Relaxed structures: LaSi2 on InAs(001)

The contact is strained to fit the semiconductor's face, in one or more orientations, and the learned potential PET-MAD chose the terminations. DFT then relaxed each cell, with the semiconductor's middle held.

A periodic cell with two interfaces (As16In14La14Si20), relaxed in r2SCAN:
64
Lattice="4.319 4.319 0 -4.319 4.319 0 1.8276 -0.4338 42.5608" pbc="T T T"
In 2.16 2.16 0.763
In 2.159 6.478 0.763
As -2.159 4.319 2.291
As 2.16 4.319 2.291
In 0 4.319 3.817
In 4.319 4.319 3.817
As 0 2.16 5.344
As 0 6.478 5.344
In 2.109 2.126 6.88
In 2.211 6.446 6.88
As -2.184 4.278 8.515
As 2.186 4.278 8.514
La 0.008 6.429 9.749
In 0 3.437 10.032
In -0.003 0.768 10.296
As 2.22 1.879 12.372
As 2.112 6.199 12.369
La 0.005 4.001 13.361
La 4.325 4.014 13.428
Si 2.191 1.791 14.682
Si 2.14 6.108 14.681
Si 0.006 1.857 15.723
Si 0.007 6.148 15.766
La -2.154 3.968 16.976
La 2.166 3.967 16.976
Si 0.003 1.79 18.015
Si 0.002 6.108 18.05
Si 0.006 3.938 19.226
Si 4.326 3.95 19.226
La 2.162 1.767 20.333
La 2.163 6.081 20.332
Si 0.003 3.921 21.517
Si 4.321 3.915 21.517
Si -2.156 3.917 22.646
Si 2.162 3.917 22.638
La 0.002 1.747 23.832
La 0.001 6.078 23.838
Si -2.158 3.901 24.937
Si 2.151 3.901 24.929
Si 2.163 1.741 26.12
Si 2.167 6.061 26.118
La 0.006 3.898 27.215
La 4.312 3.896 27.188
Si 2.161 1.691 28.4
Si 2.16 6.065 28.399
Si -0.002 1.721 29.464
Si -0.002 6.104 29.462
La 2.119 3.886 30.684
La -2.145 3.885 30.772
As -0.019 1.649 31.772
As -0.025 6.103 31.771
In 1.045 3.881 33.824
In -1.608 3.881 34.131
La 4.041 3.881 34.271
As 1.845 1.756 35.59
As 1.846 6.007 35.59
In -0.332 1.726 37.216
In -0.332 6.045 37.216
As -0.332 3.885 38.743
As 3.987 3.885 38.743
In -2.491 3.885 40.27
In 1.828 3.885 40.27
As 1.828 1.726 41.797
As 1.828 6.045 41.797

A periodic cell with two interfaces (As44In40La32Si48), relaxed in r2SCAN:
164
Lattice="4.319 8.6379 0 -8.6379 4.319 0 -3.456 2.1299 45.334" pbc="T T T"
In -2.16 2.159 0.763
In -6.478 6.478 0.763
In -2.16 6.478 0.763
In 2.159 6.478 0.763
In -2.16 10.797 0.763
As -6.478 4.319 2.291
As -2.159 4.319 2.291
As -6.478 8.638 2.291
As -2.16 8.638 2.291
As 2.159 8.638 2.291
In -4.319 4.319 3.817
In 0 4.319 3.817
In -4.319 8.638 3.817
In 0 8.638 3.817
In -4.319 12.957 3.817
As 0 2.159 5.344
As -4.319 6.478 5.344
As 0 6.478 5.344
As -4.319 10.797 5.344
As 0 10.797 5.344
In -2.144 2.189 6.821
In 2.143 6.453 6.821
In -6.443 6.433 6.923
In -2.195 6.526 6.923
In -2.159 10.799 6.937
As -2.177 4.304 8.347
As 2.159 8.64 8.268
As -6.461 8.656 8.345
As -6.395 4.302 8.572
As -2.244 8.658 8.571
In -4.165 3.279 9.841
In -4.473 9.679 9.839
In 0.001 4.321 9.916
In 0.081 8.874 9.893
In -4.401 12.723 9.893
As -2.993 4.796 12.031
As -5.638 8.156 12.028
As -2.158 10.796 12.15
As -9.04 5.503 12.166
As 0.408 7.452 12.162
La 0.003 4.318 13.038
La -6.074 5.17 12.989
La -2.557 7.781 12.991
La 0.866 10.398 12.965
La -5.178 11.191 12.965
Si -2.949 4.749 14.368
Si -5.677 8.208 14.366
Si -2.153 10.795 14.463
Si -1.698 2.917 15.391
Si -4.318 6.476 15.404
Si -0.82 9.032 15.414
Si -6.933 10.033 15.393
Si -3.491 12.556 15.417
La -4.727 3.468 16.629
La -1.268 6.065 16.613
La -7.36 6.888 16.61
La 2.163 8.635 16.617
La -3.899 9.482 16.628
Si -1.741 3.04 17.732
Si -4.314 6.472 17.742
Si -6.885 9.908 17.732
Si -0.862 9.089 17.765
Si -3.447 12.491 17.766
Si 0.006 4.313 18.892
Si -6.054 5.18 18.899
Si -2.581 7.771 18.907
Si 0.879 10.355 18.901
Si -5.195 11.237 18.895
La -3.026 4.757 20.077
La -9.069 5.617 20.057
La 0.433 7.337 20.063
La -5.599 8.191 20.075
La -2.152 10.794 20.102
Si -0.004 4.317 21.221
Si -6.035 5.179 21.223
Si -2.582 7.771 21.233
Si 0.868 10.38 21.23
Si -5.179 11.215 21.222
Si -4.744 3.461 22.387
Si -1.299 6.04 22.369
Si -7.341 6.907 22.357
Si -3.881 9.494 22.375
Si -6.485 12.953 22.363
La -4.322 6.475 23.543
La -6.911 9.929 23.532
La -3.454 12.521 23.542
La -1.724 3.018 23.553
La -0.855 9.074 23.564
Si -4.76 3.457 24.716
Si -1.281 6.045 24.699
Si -7.352 6.877 24.685
Si -3.889 9.522 24.7
Si -6.452 12.94 24.703
Si -5.625 8.198 25.809
Si -3.023 4.758 25.874
Si -9.06 5.593 25.872
Si 0.441 7.335 25.865
Si -2.162 10.813 25.868
La -6.052 5.174 27.033
La -2.578 7.787 26.983
La -8.654 8.609 26.996
La 0.879 10.357 27.008
La -5.178 11.232 27.046
Si -5.638 8.179 28.142
Si -2.978 4.731 28.228
Si 0.419 7.34 28.219
Si -2.176 10.884 28.238
Si -9.044 5.552 28.26
Si -4.28 6.482 29.225
Si -0.865 9.116 29.215
Si -6.973 9.877 29.246
Si -1.714 2.979 29.268
Si -3.459 12.543 29.562
La -3.938 9.441 30.312
La -7.247 6.904 30.451
La -4.685 3.456 30.561
La -1.278 6.05 30.562
La -6.571 12.984 30.557
As -4.293 6.496 31.595
As -10.135 7.329 31.641
As -1.07 9.041 31.595
As -6.849 9.964 31.606
In -3.553 11.943 32.316
In -2.784 4.308 33.72
In -5.68 4.34 33.841
La -3.439 8.667 33.93
In -5.634 13.013 33.934
In 0.127 8.675 34.009
La -7.89 8.701 34.159
As -1.33 6.455 35.101
As -5.663 6.667 35.226
As -5.579 10.618 35.282
As -9.898 6.645 35.377
As -1.373 10.673 35.364
In -3.478 2.157 36.896
In -3.508 6.44 36.873
In -7.739 10.828 36.931
In -7.732 6.44 36.969
In -3.518 10.732 36.979
As -3.468 4.309 38.431
As -7.766 12.964 38.449
As -7.773 4.275 38.451
As -7.777 8.634 38.46
As -3.455 8.565 38.472
In -5.616 4.289 39.99
In -9.934 8.608 39.99
In -5.616 8.608 39.99
In -1.297 8.608 39.99
In -5.616 12.927 39.99
As -9.934 6.449 41.517
As -5.616 6.449 41.517
As -1.297 6.449 41.517
As -5.616 10.768 41.517
As -1.297 10.768 41.517
In -3.456 2.13 43.044
In -7.775 6.449 43.044
In -3.456 6.449 43.044
In -7.775 10.768 43.044
In -3.456 10.768 43.044
As -7.775 4.289 44.571
As -3.456 4.289 44.571
As -7.775 8.608 44.571
As -3.456 8.608 44.571
As -7.775 12.927 44.571
